Relaxed structures: Pt8In2P

One point defect at a time was put into Pt8In2P: P-on-Pt antisite (site 3 of 3); In-on-Pt antisite (site 3 of 3); In interstitial. The perfect cell has 33 atoms. Its lattice was held, and the atoms relaxed.

Pt8In2P (P4/mmm), relaxed in r2SCAN:
{"group": "P4/mmm", "cell": {"a": 3.971, "c": 11.097}, "sites": [["In", "2h", 0.5, 0.5, 0.316], ["P", "1a", 0, 0, 0], ["Pt", "2e", 0, 0.5, 0.5], ["Pt", "2g", 0, 0, 0.317], ["Pt", "4i", 0, 0.5, 0.1282]]}

Pt8In2P (P4/mmm), relaxed in PBEsol:
{"group": "P4/mmm", "cell": {"a": 3.955, "c": 11.022}, "sites": [["In", "2h", 0.5, 0.5, 0.316], ["P", "1a", 0, 0, 0], ["Pt", "2e", 0, 0.5, 0.5], ["Pt", "2g", 0, 0, 0.3171], ["Pt", "4i", 0, 0.5, 0.1283]]}

Pt8In2P (P4/mmm), relaxed in r2SCAN+SOC:
{"group": "P4/mmm", "cell": {"a": 3.97, "c": 11.091}, "sites": [["In", "2h", 0.5, 0.5, 0.3159], ["P", "1a", 0, 0, 0], ["Pt", "2e", 0, 0.5, 0.5], ["Pt", "2g", 0, 0, 0.3173], ["Pt", "4i", 0, 0.5, 0.1283]]}

A neutral P-on-Pt antisite (site 3 of 3) in Pt8In2P (P4/mmm), 33-atom cell, relaxed in r2SCAN (doubtful: the result may have an error that comes from the set-up or the analysis):
33
Lattice="3.9714 3.9714 0 -3.9714 7.9429 0 0 0 11.0973" pbc="T T T"
P 0 7.943 0.012
Pt -1.906 3.922 1.41
Pt 1.986 3.971 1.401
Pt 0.014 5.975 1.395
Pt -2.066 7.992 1.41
Pt -0.014 9.911 1.395
P 0 1.986 1.851
Pt 0.011 0.2 3.468
Pt -0.011 3.771 3.468
In -1.986 5.957 3.466
Pt 0 7.943 3.478
In 1.793 5.903 3.601
In -1.793 9.982 3.601
Pt -0.058 5.932 5.538
Pt 1.983 7.928 5.525
Pt -1.983 7.957 5.525
Pt 0.058 9.954 5.538
Pt 0 1.986 5.585
Pt 1.986 3.971 5.57
Pt 0 7.943 7.54
Pt -0.005 3.968 7.587
In -1.986 5.957 7.589
In 1.987 5.962 7.585
Pt -3.966 7.946 7.587
In -1.987 9.924 7.585
Pt -0.014 5.983 9.623
Pt 0.014 9.903 9.623
Pt 0 1.986 9.735
Pt 1.986 3.971 9.664
Pt 1.968 7.924 9.672
Pt -1.968 7.962 9.672
P -0.001 4.083 10.978
P 0.001 11.803 10.978

A neutral P-on-Pt antisite (site 3 of 3) in Pt8In2P (P4/mmm), 33-atom cell, relaxed in PBEsol (doubtful: the result may have an error that comes from the set-up or the analysis):
33
Lattice="3.9549 3.9549 0 -3.9551 7.91 0 0 0 11.0224" pbc="T T T"
P 0 7.91 0.015
Pt -1.907 3.908 1.405
Pt 1.977 3.955 1.396
Pt 0.011 5.945 1.396
Pt -2.048 7.957 1.405
Pt -0.011 9.875 1.396
P 0 1.977 1.768
Pt 0.008 0.184 3.435
Pt -0.008 3.771 3.435
In -1.978 5.933 3.45
Pt 0 7.91 3.461
In 1.808 5.886 3.568
In -1.808 9.934 3.568
Pt 0 1.977 5.536
Pt 1.977 3.955 5.526
Pt -0.049 5.909 5.505
Pt -1.979 7.922 5.489
Pt 1.979 7.898 5.489
Pt 0.049 9.911 5.505
Pt 0.004 0.008 7.538
Pt -0.004 3.947 7.538
In -1.978 5.933 7.538
In 1.978 5.936 7.535
Pt 0 7.91 7.492
In -1.978 9.884 7.535
Pt 1.977 3.955 9.6
Pt -0.014 5.958 9.564
Pt -1.961 7.928 9.606
Pt 1.961 7.892 9.606
Pt 0.014 9.862 9.564
Pt 0 1.977 9.676
P -0.002 4.055 10.92
P 0.002 11.765 10.92

A neutral In-on-Pt antisite (site 3 of 3) in Pt8In2P (P4/mmm), 33-atom cell, relaxed in r2SCAN (doubtful: the result may have an error that comes from the set-up or the analysis):
33
Lattice="3.9714 3.9714 0 -3.9714 7.9429 0 0 0 11.0973" pbc="T T T"
P 0 7.943 0.014
Pt -1.93 3.968 1.415
Pt 1.986 3.971 1.406
Pt 0.039 5.98 1.43
Pt -2.041 7.946 1.415
Pt -0.039 9.905 1.43
In 0 1.986 1.515
Pt -0.002 0.056 3.494
Pt 0.002 3.915 3.494
In -1.986 5.957 3.511
Pt 0 7.943 3.496
In 1.884 5.945 3.631
In -1.884 9.941 3.631
Pt -1.983 3.971 5.543
Pt -1.988 7.943 5.543
Pt 0 1.986 5.553
Pt 1.986 3.971 5.569
Pt -0.034 5.947 5.572
Pt 0.034 9.939 5.572
Pt -0.005 0.02 7.596
In 1.976 1.98 7.576
Pt 0.005 3.951 7.596
In -1.986 5.957 7.581
In 1.995 5.963 7.576
Pt 0 7.943 7.553
Pt 0.001 6.031 9.613
Pt -0.001 9.855 9.613
Pt -1.969 3.97 9.661
Pt 1.986 3.971 9.658
Pt -2.003 7.945 9.661
Pt 0 1.986 9.795
P -0.002 4.165 10.969
P 0.002 11.72 10.969

A neutral In-on-Pt antisite (site 3 of 3) in Pt8In2P (P4/mmm), 33-atom cell, relaxed in PBEsol (doubtful: the result may have an error that comes from the set-up or the analysis):
33
Lattice="3.9549 3.9549 0 -3.9551 7.91 0 0 0 11.0224" pbc="T T T"
P 0 7.91 0.015
Pt -1.928 3.956 1.407
Pt 1.977 3.955 1.397
Pt 0.038 5.952 1.424
Pt -2.027 7.909 1.407
Pt -0.038 9.868 1.424
In 0 1.977 1.502
Pt -0.002 0.047 3.475
Pt 0.002 3.908 3.475
In -1.978 5.933 3.487
Pt 0 7.91 3.476
In 1.884 5.922 3.597
In -1.885 9.898 3.597
Pt 0 1.977 5.513
Pt -1.975 3.955 5.507
Pt 1.977 3.955 5.531
Pt -0.031 5.923 5.535
Pt -1.98 7.91 5.507
Pt 0.031 9.897 5.535
Pt -0.004 0.021 7.544
In 1.969 1.972 7.527
Pt 0.004 3.934 7.544
In -1.978 5.933 7.532
In 1.986 5.937 7.527
Pt 0 7.91 7.502
Pt 0 6.004 9.55
Pt 0 9.816 9.55
Pt -1.963 3.952 9.596
Pt 1.977 3.955 9.592
Pt -1.992 7.913 9.596
Pt 0 1.977 9.715
P -0.002 4.14 10.899
P 0.002 11.68 10.899

A neutral In interstitial in Pt8In2P (P4/mmm), 33-atom cell, relaxed in r2SCAN:
{"group": "Cmmm", "cell": {"a": 5.616, "b": 16.849, "c": 11.097}, "sites": [["In", "2b", 0, 0.5, 0], ["In", "4l", 0, 0.5, 0.3204], ["In", "8n", 0, 0.1683, 0.3249], ["P", "2a", 0, 0, 0], ["P", "4i", 0, 0.325, 0], ["Pt", "4f", 0.25, 0.25, 0.5], ["Pt", "4k", 0, 0, 0.3181], ["Pt", "8m", 0.25, 0.25, 0.1316], ["Pt", "8n", 0, 0.3332, 0.3183], ["Pt", "8q", 0.2492, 0.4173, 0.5], ["Pt", "16r", 0.2404, 0.0884, 0.1375]]}

A neutral In interstitial in Pt8In2P (P4/mmm), 33-atom cell, relaxed in PBEsol:
{"group": "Cmmm", "cell": {"a": 5.593, "b": 16.78, "c": 11.022}, "sites": [["In", "2b", 0, 0.5, 0], ["In", "4l", 0, 0.5, 0.3197], ["In", "8n", 0, 0.1683, 0.3247], ["P", "2a", 0, 0, 0], ["P", "4i", 0, 0.3255, 0], ["Pt", "4f", 0.25, 0.25, 0.5], ["Pt", "4k", 0, 0, 0.318], ["Pt", "8m", 0.25, 0.25, 0.1317], ["Pt", "8n", 0, 0.3332, 0.3183], ["Pt", "8q", 0.2491, 0.4173, 0.5], ["Pt", "16r", 0.24, 0.0886, 0.1373]]}

A neutral In interstitial in Pt8In2P (P4/mmm), 33-atom cell, relaxed in r2SCAN+SOC:
{"group": "Cmmm", "cell": {"a": 5.615, "b": 16.845, "c": 11.091}, "sites": [["In", "2b", 0, 0.5, 0], ["In", "4l", 0, 0.5, 0.3201], ["In", "8n", 0, 0.1684, 0.3248], ["P", "2a", 0, 0, 0], ["P", "4i", 0, 0.3251, 0], ["Pt", "4f", 0.25, 0.25, 0.5], ["Pt", "4k", 0, 0, 0.3184], ["Pt", "8m", 0.25, 0.25, 0.1318], ["Pt", "8n", 0, 0.3332, 0.3186], ["Pt", "8q", 0.2492, 0.4173, 0.5], ["Pt", "16r", 0.2402, 0.0885, 0.1377]]}
